Relaxed point defects in Ba3Sc2Zn2As2O5 (I4/mmm)

Each is one defect in a periodic cell, named by the atoms that it adds and removes. Nearby atoms may have rearranged, and its site needn't be the most stable one. Unless it was free, the lattice is the bulk crystal's, which may come from another functional.

One Zn vacancy (As18Ba27O45Sc18Zn17, charge -1, atomic moments summing to 0.6 μB), relaxed in r2SCAN:
125
Lattice="12.5574 0 0 0 12.5574 0 6.2787 6.2787 14.2506" pbc="T T T"
O 0.001 0.007 -0.001
O 4.191 0.004 -0.001
Ba 2.094 2.093 0.011
Ba 10.466 2.093 0.013
O 0.002 4.178 -0.001
Ba 10.466 10.463 -0.001
Sc 4.188 4.183 1.984
Sc 8.375 4.183 1.983
Sc 12.56 4.189 1.988
Sc 4.191 8.372 1.982
Sc 8.371 8.372 1.981
Sc 12.56 8.372 1.98
Sc 4.188 12.562 1.984
Sc 8.374 12.562 1.983
Sc 12.56 12.556 1.989
O 2.097 4.188 2.248
O 6.282 4.183 2.247
O 10.466 4.188 2.247
O 4.194 6.278 2.24
O 8.369 6.278 2.239
O 12.562 6.283 2.225
O 2.098 8.371 2.239
O 6.281 8.372 2.25
O 10.465 8.373 2.24
O 4.196 10.467 2.239
O 8.369 10.467 2.24
O 12.562 10.462 2.226
O 2.097 12.557 2.245
O 6.281 12.562 2.246
O 10.466 12.556 2.247
O 4.188 2.094 2.252
O 8.377 2.094 2.252
O 12.562 2.094 2.253
Ba 2.081 2.094 3.993
Ba 6.281 2.093 3.974
Ba 10.483 2.091 3.992
Ba 2.096 6.283 3.965
Ba 6.28 6.275 3.963
Ba 10.468 6.285 3.963
Ba 2.096 10.461 3.965
Ba 6.281 10.471 3.965
Ba 10.466 10.462 3.965
As 12.559 4.24 5.618
As 4.189 8.368 5.647
As 8.373 8.373 5.648
As 12.557 8.369 5.629
As 12.563 12.502 5.615
As 4.179 4.17 5.663
As 8.387 4.181 5.66
As 4.177 12.564 5.664
As 8.384 12.571 5.668
Zn 14.513 4.048 7.128
Zn 10.587 4.065 7.124
Zn 6.277 4.176 7.119
Zn 4.165 6.249 7.123
Zn 8.393 6.259 7.122
Zn 12.544 6.267 7.072
Zn 6.281 8.369 7.124
Zn 10.475 8.373 7.13
Zn 14.645 8.362 7.12
Zn 4.17 10.481 7.124
Zn 8.405 10.487 7.124
Zn 12.571 10.47 7.07
Zn 6.286 12.563 7.128
Zn 10.606 12.696 7.123
Zn 14.53 12.68 7.124
Zn 4.184 14.64 7.176
Zn 8.384 14.665 7.175
As 6.28 6.278 8.599
As 10.47 6.266 8.587
As 14.639 6.269 8.582
As 6.282 10.461 8.601
As 10.481 10.473 8.584
As 14.645 10.474 8.582
As 14.709 14.649 8.631
As 6.283 14.65 8.619
As 10.414 14.652 8.628
Ba 8.377 8.371 10.284
Ba 12.559 8.37 10.273
Ba 16.738 8.37 10.283
Ba 8.369 12.556 10.281
Ba 12.558 12.571 10.254
Ba 16.747 12.555 10.281
Ba 8.367 16.741 10.283
Ba 12.559 16.726 10.254
Ba 16.747 16.742 10.282
O 8.373 6.283 12.007
O 12.557 6.275 11.994
O 16.741 6.282 12.008
O 6.277 8.37 11.996
O 10.467 8.369 12.001
O 14.646 8.37 12.002
O 8.373 10.459 12.006
O 12.557 10.465 11.995
O 16.741 10.458 12.008
O 6.278 12.553 12.005
O 10.462 12.554 12
O 14.651 12.554 12
O 8.368 14.648 12.022
O 12.557 14.649 11.993
O 16.746 14.648 12.021
O 6.276 16.744 12.007
O 10.462 16.743 12.001
O 14.651 16.742 12
Sc 6.279 6.28 12.266
Sc 10.468 6.276 12.264
Sc 14.646 6.276 12.263
Sc 6.279 10.46 12.265
Sc 10.469 10.463 12.263
Sc 14.647 10.464 12.263
Sc 6.279 14.649 12.267
Sc 10.462 14.649 12.258
Sc 14.653 14.648 12.257
O 14.647 6.282 14.248
Ba 12.559 8.372 14.249
O 10.47 10.46 14.249
O 14.647 10.46 14.249
Ba 8.372 12.557 14.249
Ba 12.559 12.558 14.234
Ba 16.745 12.557 14.249
O 6.28 14.649 14.249
O 10.474 14.648 14.248
O 14.644 14.65 14.247
Ba 8.373 16.742 14.248
Ba 12.558 16.741 14.234

One Sc vacancy (As18Ba27O45Sc17Zn18, charge -3), loosely relaxed in r2SCAN:
125
Lattice="12.5574 0 0 0 12.5574 0 6.2787 6.2787 14.2506" pbc="T T T"
Ba 6.277 6.278 0
Ba 1.905 1.907 0.21
Ba 10.641 1.912 0.203
Ba 1.91 10.643 0.203
Ba 10.645 10.646 0.205
Sc 4.182 4.182 1.973
Sc 8.374 4.182 1.973
Sc 12.556 4.254 1.973
Sc 12.556 8.303 1.972
Sc 4.181 8.375 1.973
Sc 8.374 8.375 1.972
Sc 4.253 12.557 1.973
Sc 8.302 12.557 1.972
O 4.229 2.119 2.24
O 8.329 2.118 2.24
O 12.559 2.299 2.22
O 2.118 4.229 2.24
O 10.438 4.228 2.241
O 2.118 8.328 2.24
O 10.438 8.33 2.242
O 12.558 10.258 2.217
O 4.228 10.439 2.242
O 8.33 10.439 2.242
O 2.299 12.558 2.219
O 10.257 12.557 2.218
O 6.279 4.206 2.273
O 4.206 6.279 2.273
O 8.352 6.279 2.271
O 6.278 8.352 2.27
O 12.557 6.279 2.408
O 6.278 12.556 2.409
Ba 1.993 10.564 3.849
Ba 1.995 1.997 3.852
Ba 10.563 1.994 3.85
Ba 10.563 10.564 3.852
Ba 6.279 2.115 3.975
Ba 2.114 6.28 3.974
Ba 6.279 6.28 3.953
Ba 10.442 6.28 3.976
Ba 6.279 10.442 3.976
As 4.175 4.176 5.638
As 8.382 4.176 5.642
As 4.175 8.383 5.643
As 8.383 8.384 5.648
As 12.559 4.18 5.661
As 12.562 8.384 5.667
As 4.179 12.559 5.661
As 8.383 12.562 5.668
As 12.561 12.562 5.745
Zn 6.278 4.182 7.121
Zn 10.468 4.18 7.118
Zn 14.651 4.18 7.117
Zn 4.181 6.278 7.121
Zn 8.366 6.28 7.125
Zn 12.555 6.28 7.128
Zn 6.279 8.366 7.125
Zn 10.47 8.375 7.126
Zn 14.654 8.374 7.125
Zn 4.18 10.468 7.119
Zn 8.375 10.47 7.126
Zn 6.28 12.554 7.129
Zn 4.18 14.652 7.117
Zn 8.373 14.655 7.125
Zn 12.559 10.462 7.163
Zn 10.461 12.559 7.163
Zn 14.665 12.561 7.161
Zn 12.56 14.665 7.161
As 6.273 6.274 8.605
As 10.453 6.276 8.603
As 14.655 6.275 8.605
As 6.276 10.453 8.604
As 10.454 10.454 8.63
As 14.662 10.456 8.627
As 6.275 14.656 8.604
As 10.454 14.662 8.626
As 14.662 14.662 8.63
Ba 8.375 8.375 10.314
Ba 12.554 8.369 10.276
Ba 16.737 8.375 10.314
Ba 8.368 12.555 10.276
Ba 12.555 12.556 10.313
Ba 16.743 12.555 10.277
Ba 8.374 16.737 10.313
Ba 12.554 16.743 10.277
Ba 16.737 16.738 10.313
O 12.555 6.277 11.935
O 6.275 12.556 11.935
O 8.395 6.277 11.962
O 16.716 6.278 11.962
O 6.275 8.396 11.962
O 10.487 8.373 11.964
O 14.622 8.372 11.965
O 8.372 10.489 11.964
O 12.555 10.461 11.989
O 16.738 10.488 11.965
O 10.459 12.556 11.989
O 14.649 12.556 11.99
O 8.372 14.625 11.964
O 16.738 14.624 11.961
O 12.555 14.651 11.99
O 6.276 16.717 11.961
O 10.486 16.739 11.965
O 14.622 16.739 11.961
Sc 6.276 6.277 12.199
Sc 10.467 6.277 12.265
Sc 14.644 6.276 12.263
Sc 10.446 10.447 12.271
Sc 14.664 10.447 12.271
Sc 6.277 10.468 12.265
Sc 6.276 14.645 12.263
Sc 10.446 14.665 12.27
Sc 14.664 14.665 12.27
O 6.276 6.276 14.1
O 10.564 6.277 14.231
O 14.55 6.278 14.229
Ba 12.556 8.407 14.225
O 10.508 10.508 14.242
O 14.608 10.504 14.242
O 6.276 10.564 14.231
Ba 8.406 12.557 14.225
Ba 16.705 12.557 14.223
O 6.277 14.552 14.229
O 10.502 14.609 14.242
O 14.61 14.61 14.241
Ba 12.555 16.706 14.224

One interstitial O atom (As18Ba27O46Sc18Zn18, charge -2), relaxed in r2SCAN:
127
Lattice="12.5574 0 0 0 12.5574 0 6.2787 6.2787 14.2506" pbc="T T T"
O 0.068 4.185 0.013
O 4.152 4.185 0.014
Ba 6.351 2.071 0.068
Ba 10.422 2.07 0.069
Ba 6.351 6.299 0.065
Ba 10.421 6.3 0.069
O 8.388 10.463 0.775
Sc 8.389 8.762 1.896
Sc 8.389 12.162 1.899
Sc 4.213 4.185 1.995
Sc 8.389 4.187 1.997
Sc 12.564 4.185 1.994
Sc 4.198 8.38 1.957
Sc 12.577 8.381 1.956
Sc 4.2 12.549 1.956
Sc 12.578 12.546 1.956
O 6.286 8.46 2.195
O 10.492 8.462 2.194
O 4.123 10.465 2.226
O 12.655 10.464 2.228
O 6.288 12.466 2.195
O 10.492 12.465 2.196
O 4.218 2.082 2.256
O 8.389 2.128 2.305
O 12.562 2.08 2.254
O 2.11 4.187 2.29
O 6.28 4.187 2.256
O 10.498 4.184 2.255
O 8.386 6.246 2.309
O 4.217 6.29 2.258
O 12.564 6.29 2.255
O 2.109 8.347 2.276
O 2.111 12.579 2.276
O 8.387 10.462 3.181
Ba 6.357 2.037 3.918
Ba 10.421 2.035 3.913
Ba 6.354 6.337 3.922
Ba 10.424 6.335 3.917
Ba 2.11 2.089 3.959
Ba 2.11 6.286 3.966
Ba 2.112 10.462 3.961
Ba 6.169 10.461 4.096
Ba 10.608 10.463 4.095
As 4.219 4.182 5.635
As 12.552 4.181 5.629
As 8.386 4.196 5.681
As 4.197 8.344 5.693
As 12.588 8.346 5.691
As 8.393 8.353 5.747
As 4.193 12.58 5.685
As 8.389 12.59 5.743
As 12.588 12.58 5.684
Zn 6.293 4.187 7.133
Zn 10.474 4.187 7.13
Zn 14.654 4.178 7.11
Zn 4.195 6.243 7.139
Zn 12.563 6.245 7.137
Zn 4.19 10.471 7.145
Zn 8.384 10.473 7.15
Zn 12.584 10.47 7.149
Zn 4.198 14.667 7.135
Zn 12.564 14.666 7.135
Zn 8.383 6.286 7.178
Zn 6.301 8.343 7.182
Zn 10.491 8.34 7.181
Zn 14.67 8.363 7.15
Zn 6.299 12.575 7.181
Zn 10.486 12.577 7.179
Zn 14.666 12.568 7.155
Zn 8.383 14.662 7.172
As 14.658 6.263 8.606
As 6.275 10.462 8.628
As 10.499 10.459 8.623
As 14.666 10.464 8.615
As 6.272 14.664 8.646
As 10.496 14.666 8.646
As 14.662 14.662 8.609
As 6.27 6.261 8.651
As 10.495 6.256 8.652
Ba 8.384 8.391 10.271
Ba 12.58 8.368 10.294
Ba 16.756 8.371 10.289
Ba 8.385 12.533 10.273
Ba 12.578 12.553 10.298
Ba 16.757 12.551 10.292
Ba 8.387 16.742 10.266
Ba 12.593 16.742 10.296
Ba 16.742 16.744 10.294
O 8.388 6.294 11.945
O 14.666 8.395 11.883
O 14.668 12.531 11.882
O 8.388 14.633 11.944
O 12.557 6.282 12.002
O 16.776 6.283 11.998
O 6.307 8.379 11.979
O 10.463 8.379 11.977
O 8.388 10.463 11.994
O 12.566 10.462 12.005
O 16.767 10.462 12.006
O 6.307 12.546 11.978
O 10.463 12.545 11.977
O 12.556 14.645 12
O 16.776 14.644 11.998
O 6.325 16.741 11.967
O 10.448 16.741 11.969
O 14.667 16.742 11.955
Sc 6.312 6.303 12.231
Sc 10.464 6.303 12.232
Sc 6.312 14.623 12.231
Sc 10.464 14.622 12.232
Sc 14.666 6.298 12.301
Sc 6.286 10.463 12.284
Sc 10.491 10.462 12.285
Sc 14.666 10.463 12.256
Sc 14.666 14.628 12.298
Ba 12.386 16.74 14.108
Ba 16.945 16.742 14.103
O 6.362 6.29 14.222
O 10.413 6.29 14.222
O 14.668 6.663 14.202
Ba 8.388 8.386 14.248
O 14.665 10.465 14.242
Ba 8.388 12.541 14.247
O 14.666 14.262 14.199
O 6.362 14.636 14.222
O 10.413 14.635 14.222
Ba 8.387 16.742 14.229

One interstitial As atom (As19Ba27O45Sc18Zn18, charge +1), loosely relaxed in r2SCAN:
127
Lattice="12.5574 0 0 0 12.5574 0 6.2787 6.2787 14.2506" pbc="T T T"
Sc 4.177 4.178 1.94
Sc 12.577 8.359 1.948
Sc 8.359 12.577 1.948
Sc 12.601 12.601 1.909
Sc 8.382 4.196 1.967
Sc 12.563 4.198 1.958
Sc 4.196 8.382 1.967
Sc 8.369 8.37 1.96
Sc 4.198 12.563 1.958
O 12.611 10.483 2.145
O 10.482 12.61 2.145
O 4.191 2.099 2.221
O 8.375 2.103 2.237
O 12.576 2.11 2.23
O 2.098 4.191 2.222
O 6.278 4.185 2.205
O 4.185 6.278 2.206
O 12.565 6.287 2.248
O 2.103 8.374 2.237
O 10.475 8.374 2.244
O 8.375 10.475 2.245
O 2.11 12.575 2.231
O 6.286 12.565 2.25
O 10.471 4.206 2.254
O 8.377 6.287 2.256
O 6.286 8.375 2.256
O 4.207 10.471 2.255
Ba 10.555 10.554 3.731
Ba 2.099 2.102 3.937
Ba 6.268 2.117 3.932
Ba 10.482 2.109 3.925
Ba 6.226 6.227 3.893
Ba 2.113 6.27 3.934
Ba 2.107 10.481 3.925
Ba 10.464 6.304 3.977
Ba 6.304 10.463 3.978
As 4.192 4.193 5.649
As 8.375 4.157 5.63
As 12.574 4.168 5.622
As 4.155 8.376 5.63
As 12.737 8.362 5.649
As 4.165 12.577 5.622
As 12.555 12.557 5.648
As 8.361 12.747 5.647
As 7.979 7.976 5.775
As 9.546 9.562 6.366
Zn 10.483 4.144 7.09
Zn 6.28 4.19 7.13
Zn 14.679 4.165 7.128
Zn 12.723 6.15 7.115
Zn 4.189 6.28 7.13
Zn 14.734 8.359 7.127
Zn 4.143 10.485 7.09
Zn 12.659 10.476 7.114
Zn 14.654 12.559 7.126
Zn 6.146 12.736 7.108
Zn 10.475 12.659 7.113
Zn 4.163 14.683 7.129
Zn 8.359 14.74 7.129
Zn 12.559 14.655 7.126
Zn 8.368 6.066 7.236
Zn 6.067 8.366 7.235
Zn 11.041 8.049 7.33
Zn 8.033 11.052 7.325
As 14.681 6.261 8.637
As 10.48 10.477 8.587
As 14.665 10.462 8.622
As 14.643 14.643 8.601
As 6.261 14.684 8.638
As 10.463 14.667 8.622
As 6.247 6.246 8.671
As 10.469 6.172 8.656
As 6.168 10.469 8.655
Ba 8.37 8.371 10.233
Ba 12.593 8.363 10.33
Ba 16.727 8.362 10.309
Ba 8.363 12.592 10.33
Ba 12.564 12.565 10.29
Ba 16.721 12.576 10.295
Ba 8.363 16.729 10.308
Ba 12.575 16.722 10.295
Ba 16.733 16.734 10.293
O 8.381 6.285 11.955
O 12.56 6.275 11.98
O 16.74 6.276 12.021
O 6.283 8.381 11.955
O 10.464 8.373 11.967
O 14.649 8.373 12.012
O 8.372 10.465 11.967
O 12.554 10.468 11.972
O 16.737 10.47 11.996
O 6.273 12.56 11.98
O 10.467 12.554 11.971
O 14.637 12.56 11.991
O 12.56 14.64 11.991
O 8.373 14.651 12.011
O 16.738 14.653 12.018
O 6.274 16.74 12.02
O 10.468 16.738 11.996
O 14.651 16.738 12.018
Sc 6.292 6.292 12.217
Sc 10.468 6.276 12.243
Sc 6.275 10.468 12.243
Sc 10.459 10.459 12.245
Sc 14.643 6.273 12.262
Sc 14.655 10.473 12.262
Sc 6.273 14.644 12.261
Sc 14.647 14.647 12.27
Sc 10.472 14.655 12.261
O 6.328 6.329 14.197
O 10.472 6.28 14.228
O 14.615 6.284 14.233
Ba 8.382 8.382 14.195
Ba 12.56 8.381 14.242
Ba 16.744 8.369 14.227
O 6.279 10.472 14.227
O 10.46 10.461 14.217
O 14.654 10.48 14.24
Ba 8.381 12.56 14.24
Ba 12.555 12.556 14.23
Ba 16.748 12.559 14.244
O 6.283 14.617 14.233
O 14.643 14.643 14.244
O 10.48 14.654 14.24
Ba 8.369 16.745 14.226
Ba 12.558 16.749 14.245
Ba 16.758 16.758 14.167

One interstitial As atom (As19Ba27O45Sc18Zn18, charge +3), loosely relaxed in r2SCAN:
127
Lattice="12.5574 0 0 0 12.5574 0 6.2787 6.2787 14.2506" pbc="T T T"
O 4.246 4.228 0.01
O 12.508 4.237 0.016
Ba 2.095 2.107 0.105
Sc 8.375 8.373 1.937
Sc 4.194 12.549 1.95
Sc 8.379 12.552 1.942
Sc 4.206 4.196 1.973
Sc 8.377 4.175 1.961
Sc 12.548 4.199 1.98
Sc 4.191 8.372 1.955
Sc 12.563 8.372 1.959
Sc 12.561 12.546 1.956
O 4.181 2.091 2.201
O 8.379 2.08 2.205
O 12.576 2.091 2.203
O 2.099 4.179 2.208
O 6.291 4.179 2.248
O 4.202 6.283 2.238
O 8.379 6.282 2.234
O 2.1 8.371 2.209
O 6.29 8.372 2.248
O 10.462 8.372 2.246
O 4.192 10.465 2.222
O 12.569 10.463 2.23
O 6.285 12.549 2.207
O 10.472 12.548 2.211
O 2.1 12.569 2.201
O 10.464 4.183 2.255
O 12.556 6.285 2.25
O 8.378 10.456 2.256
Ba 2.1 2.092 3.92
Ba 6.253 2.057 3.882
Ba 10.501 2.06 3.881
Ba 2.105 6.261 3.879
Ba 6.276 6.264 3.906
Ba 10.476 6.27 3.91
Ba 2.106 10.499 3.888
Ba 6.259 10.495 3.888
Ba 10.493 10.49 3.894
As 8.371 3.977 5.445
As 4.104 8.393 5.517
As 8.357 8.436 5.502
As 12.677 8.396 5.499
As 8.373 12.591 5.541
As 4.174 4.18 5.594
As 12.58 4.179 5.592
As 4.176 12.578 5.605
As 12.581 12.581 5.595
Zn 12.681 6.282 6.947
Zn 6.218 4.022 6.997
Zn 10.511 4.02 6.967
Zn 4.109 6.285 6.96
Zn 5.976 8.516 6.996
Zn 10.882 8.526 7.037
Zn 10.497 12.589 7.022
Zn 14.659 4.148 7.117
Zn 8.345 5.596 7.069
Zn 14.667 8.404 7.117
Zn 4.128 10.532 7.07
Zn 12.661 10.557 7.07
Zn 8.363 10.685 7.056
Zn 6.25 12.588 7.056
Zn 14.661 12.586 7.112
Zn 4.166 14.637 7.114
Zn 8.364 14.565 7.116
Zn 12.607 14.639 7.114
As 8.457 7.927 7.786
As 6.347 6.298 8.435
As 10.427 6.281 8.411
As 14.662 6.281 8.549
As 6.284 10.461 8.528
As 10.471 10.457 8.516
As 14.661 10.461 8.585
As 6.287 14.642 8.577
As 10.466 14.639 8.555
As 14.662 14.648 8.601
Ba 12.561 8.381 10.314
Ba 16.757 8.383 10.308
Ba 8.375 12.552 10.307
Ba 12.567 12.56 10.277
Ba 16.746 12.561 10.278
Ba 8.375 16.726 10.329
Ba 12.565 16.733 10.272
Ba 16.75 16.737 10.274
Ba 8.364 8.437 10.639
O 12.559 6.273 11.935
O 16.752 6.272 11.936
O 10.473 16.744 11.947
O 14.654 16.743 11.935
O 8.375 6.256 12.035
O 14.656 8.371 11.963
O 12.568 10.472 11.964
O 16.743 10.474 11.964
O 6.273 12.563 11.96
O 10.481 12.561 11.956
O 14.654 12.56 11.97
O 8.377 14.646 11.976
O 12.565 14.659 11.952
O 16.747 14.659 11.956
O 6.278 16.743 11.954
O 6.241 8.381 12.078
O 10.505 8.38 12.062
O 8.375 10.524 12.103
Sc 14.657 6.272 12.237
Sc 14.657 14.651 12.233
Sc 6.266 6.258 12.295
Sc 10.486 6.261 12.29
Sc 6.246 10.504 12.315
Sc 10.506 10.498 12.31
Sc 14.657 10.473 12.255
Sc 6.273 14.647 12.254
Sc 10.48 14.647 12.251
Ba 12.568 8.372 14.237
Ba 16.746 8.372 14.236
O 14.658 10.469 14.231
Ba 8.378 12.559 14.243
Ba 12.58 12.566 14.242
Ba 16.732 12.568 14.245
O 10.49 14.649 14.225
O 18.824 14.647 14.229
O 14.654 14.661 14.216
Ba 8.377 16.733 14.246
Ba 12.568 16.735 14.224
Ba 16.744 16.732 14.23
O 10.498 18.799 14.239
O 14.657 18.81 14.212
O 18.813 18.794 14.244

One interstitial As atom (As19Ba27O45Sc18Zn18, charge -1), loosely relaxed in r2SCAN:
127
Lattice="12.5574 0 0 0 12.5574 0 6.2787 6.2787 14.2506" pbc="T T T"
Ba 10.47 2.083 0.005
O 4.161 4.21 0.045
O 8.504 4.211 0.017
O 12.47 4.206 0.002
Ba 10.467 6.292 0.004
O 8.402 8.39 0.008
O 4.163 8.47 0.005
Ba 10.485 10.448 0.047
Ba 2.078 10.463 0.006
Ba 6.291 10.461 0.003
O 4.156 12.423 0.015
O 8.434 12.5 0.029
O 12.547 12.536 0.002
Sc 4.18 4.191 1.977
Sc 8.386 4.195 1.975
Sc 12.555 4.195 1.97
Sc 4.176 8.377 1.972
Sc 8.368 8.368 1.997
Sc 12.568 8.363 1.98
Sc 4.175 12.545 1.974
Sc 8.373 12.559 2.014
Sc 12.563 12.565 1.991
O 4.179 2.085 2.197
O 8.377 2.104 2.209
O 12.558 2.103 2.218
O 2.083 4.193 2.226
O 6.287 4.193 2.197
O 4.181 6.29 2.221
O 8.376 6.28 2.23
O 12.556 6.281 2.237
O 2.092 8.375 2.237
O 6.27 8.374 2.211
O 10.47 8.373 2.236
O 12.558 10.463 2.231
O 2.092 12.555 2.236
O 6.268 12.554 2.204
O 10.472 4.2 2.28
O 4.171 10.46 2.283
O 8.374 10.462 2.263
O 10.472 12.558 2.261
Ba 2.107 2.112 3.919
Ba 6.249 2.121 3.899
Ba 10.466 2.126 3.906
Ba 2.105 6.27 3.926
Ba 6.256 6.263 3.919
Ba 10.465 6.274 3.934
Ba 2.095 10.464 3.936
Ba 6.242 10.465 3.902
Ba 10.465 10.465 3.97
As 8.283 12.647 5.43
As 8.3 8.295 5.477
As 12.613 8.314 5.52
As 12.629 12.619 5.486
As 4.183 4.18 5.605
As 8.366 4.19 5.608
As 12.562 4.191 5.606
As 4.175 8.37 5.609
As 4.173 12.563 5.604
Zn 7.967 10.463 6.806
Zn 10.467 12.935 6.818
Zn 10.459 8.307 6.86
Zn 12.608 10.458 6.886
Zn 6.27 4.174 7.087
Zn 14.65 4.17 7.08
Zn 10.467 4.261 7.119
Zn 4.193 6.269 7.071
Zn 8.344 6.277 7.074
Zn 12.587 6.277 7.08
Zn 6.251 8.337 7.064
Zn 14.646 8.348 7.088
Zn 4.102 10.466 7.114
Zn 6.253 12.59 7.055
Zn 14.639 12.585 7.068
Zn 4.185 14.646 7.088
Zn 8.334 14.668 7.054
Zn 12.59 14.675 7.066
As 10.177 10.718 7.562
As 10.472 6.379 8.532
As 6.193 10.46 8.538
As 14.549 10.459 8.536
As 10.47 14.722 8.541
As 14.68 6.244 8.555
As 6.278 6.271 8.566
As 6.288 14.636 8.567
As 14.657 14.649 8.567
As 10.705 10.257 9.72
Ba 8.352 8.35 10.313
Ba 16.743 8.361 10.287
Ba 8.432 12.502 10.276
Ba 12.59 12.595 10.325
Ba 16.744 12.55 10.272
Ba 8.378 16.745 10.269
Ba 12.567 16.745 10.291
Ba 16.759 16.728 10.279
Ba 12.727 8.2 10.366
O 16.75 10.466 11.91
O 10.461 16.739 11.906
O 8.369 6.263 11.997
O 16.76 6.251 11.972
O 6.251 8.361 12.014
O 6.286 12.551 11.96
O 14.671 12.562 12.009
O 8.379 14.645 11.961
O 16.758 14.64 11.975
O 12.571 14.685 12.027
O 6.29 16.731 11.975
O 14.681 16.728 11.972
O 12.585 6.209 12.09
O 14.72 8.344 12.088
O 10.487 8.311 12.233
O 12.619 10.442 12.229
O 8.334 10.45 12.154
O 10.481 12.601 12.171
Sc 14.694 6.236 12.319
Sc 6.282 6.265 12.277
Sc 10.463 6.258 12.303
Sc 6.269 10.467 12.28
Sc 10.481 10.452 12.292
Sc 14.672 10.465 12.305
Sc 6.297 14.634 12.253
Sc 10.462 14.664 12.284
Sc 14.67 14.652 12.285
Ba 8.393 8.39 14.226
Ba 12.548 8.382 14.244
Ba 8.399 12.532 14.208
Ba 12.542 12.539 14.229
O 6.287 14.642 14.238

One interstitial As atom (As19Ba27O45Sc18Zn18, charge +2, atomic moments summing to 0.6 μB), loosely relaxed in r2SCAN:
127
Lattice="12.5574 0 0 0 12.5574 0 6.2787 6.2787 14.2506" pbc="T T T"
O 4.234 4.226 0.002
O 12.52 4.233 0.006
Ba 6.3 6.29 0.003
Ba 10.455 6.292 0.006
Ba 2.096 2.118 0.057
Sc 4.188 12.557 1.936
Sc 8.378 12.559 1.939
Sc 12.571 12.556 1.935
Sc 4.206 4.2 1.973
Sc 8.378 4.18 1.969
Sc 12.551 4.203 1.977
Sc 4.196 8.373 1.96
Sc 8.378 8.382 1.96
Sc 12.563 8.373 1.962
O 4.181 2.095 2.189
O 8.38 2.086 2.204
O 12.579 2.096 2.189
O 2.1 4.193 2.204
O 6.29 4.187 2.249
O 4.209 6.287 2.246
O 8.379 6.286 2.24
O 2.101 8.372 2.214
O 6.289 8.38 2.246
O 10.469 8.381 2.241
O 4.187 10.47 2.211
O 8.379 10.469 2.245
O 12.579 10.47 2.209
O 2.101 12.567 2.196
O 6.281 12.556 2.189
O 10.477 12.557 2.184
O 10.467 4.19 2.251
O 12.552 6.288 2.253
Ba 2.1 2.09 3.91
Ba 6.252 2.056 3.883
Ba 10.507 2.057 3.881
Ba 2.105 6.275 3.894
Ba 6.291 6.28 3.934
Ba 10.464 6.284 3.938
Ba 2.106 10.491 3.9
Ba 6.253 10.509 3.892
Ba 10.508 10.513 3.887
As 8.386 3.947 5.434
As 12.649 8.391 5.54
As 8.381 8.592 5.46
As 4.161 4.176 5.567
As 12.586 4.179 5.571
As 4.138 8.39 5.564
As 4.178 12.574 5.598
As 8.384 12.598 5.555
As 12.585 12.577 5.592
Zn 6.159 4.001 7.019
Zn 10.544 4.047 7.005
Zn 4.112 6.266 7.007
Zn 12.667 6.279 6.985
Zn 14.651 4.162 7.096
Zn 8.278 5.433 7.143
Zn 14.667 8.401 7.119
Zn 6.04 8.514 7.065
Zn 10.804 8.578 7.052
Zn 4.155 10.533 7.091
Zn 12.646 10.553 7.09
Zn 8.387 10.653 7.062
Zn 6.265 12.576 7.06
Zn 10.5 12.593 7.058
Zn 14.659 12.578 7.098
Zn 4.159 14.63 7.092
Zn 8.367 14.562 7.094
Zn 12.597 14.642 7.093
As 8.497 7.658 7.627
As 6.211 6.22 8.491
As 10.539 6.225 8.454
As 6.292 10.488 8.549
As 10.484 10.511 8.549
As 14.653 6.279 8.559
As 14.665 10.47 8.589
As 6.282 14.624 8.575
As 10.467 14.644 8.561
As 14.658 14.652 8.581
Ba 12.566 8.389 10.299
Ba 16.75 8.385 10.297
Ba 8.378 12.559 10.296
Ba 12.57 12.568 10.28
Ba 16.742 12.562 10.28
Ba 8.373 16.717 10.334
Ba 12.573 16.728 10.282
Ba 16.734 16.726 10.285
Ba 8.366 8.443 10.509
O 12.558 6.279 11.944
O 16.748 6.277 11.949
O 8.375 6.272 11.988
O 6.256 8.386 12.039
O 10.49 8.385 12.028
O 14.655 8.375 11.969
O 12.568 10.476 11.975
O 16.742 10.475 11.975
O 6.273 12.566 11.964
O 10.478 12.566 11.965
O 14.654 12.563 11.987
O 8.376 14.648 11.987
O 12.565 14.659 11.975
O 16.744 14.655 11.98
O 6.276 16.742 11.966
O 10.472 16.745 11.958
O 14.651 16.744 11.961
O 8.376 10.513 12.07
Sc 14.654 6.278 12.238
Sc 6.272 6.269 12.265
Sc 10.478 6.273 12.266
Sc 6.253 10.5 12.296
Sc 10.499 10.497 12.292
Sc 14.656 10.476 12.26
Sc 6.273 14.647 12.26
Sc 10.479 14.649 12.257
Sc 14.655 14.65 12.255
O 14.653 6.266 14.211
Ba 12.565 8.378 14.229
Ba 16.748 8.377 14.228
O 14.657 10.471 14.237
Ba 8.378 12.56 14.235
O 6.273 14.644 14.233
O 10.484 14.648 14.231
O 14.654 14.662 14.234
Ba 8.376 16.735 14.241
Ba 12.567 16.742 14.225
Ba 16.746 16.741 14.226
O 6.277 18.814 14.221
O 10.478 18.815 14.222
